Relaxed crystal structures

KCO3 (P21212), relaxed in r2SCAN:
{"group": "P2_12_12", "cell": {"a": 10.936, "b": 7.471, "c": 3.535}, "sites": [["K", "4c", 0.1946, 0.5617, 0.5306], ["C", "4c", 0.0569, 0.2135, 0.978], ["O", "4c", 0.0605, 0.0407, 0.8194], ["O", "4c", 0.9591, 0.2815, 0.0695], ["O", "4c", 0.1643, 0.2723, 0.9926]]}

NaNO3 (P4332), relaxed in r2SCAN:
{"group": "P4_332", "cell": {"a": 7.882}, "sites": [["Na", "4b", 0.625, 0.625, 0.625], ["N", "4a", 0.125, 0.125, 0.125], ["O", "12d", 0.125, 0.2375, 0.0125]]}

LiNO3 (P4332), relaxed in r2SCAN:
{"group": "P4_332", "cell": {"a": 6.947}, "sites": [["Li", "4b", 0.625, 0.625, 0.625], ["N", "4a", 0.125, 0.125, 0.125], ["O", "12d", 0.125, 0.2525, 0.9975]]}

LiNO3 (P6122), relaxed in r2SCAN:
{"group": "P6_122", "cell": {"a": 7.098, "c": 11.793}, "sites": [["Li", "6b", 0.4661, 0.9322, 0.25], ["N", "6b", 0.6659, 0.3318, 0.25], ["O", "6b", 0.7656, 0.5312, 0.25], ["O", "12c", 0.5077, 0.2242, 0.3168]]}

LiNO3 (P6322), relaxed in r2SCAN:
{"group": "P6_322", "cell": {"a": 4.642, "c": 5.424}, "sites": [["Li", "2c", "1/3", "2/3", 0.25], ["N", "2a", 0, 0, 0], ["O", "6g", 0.27, 0, 0]]}
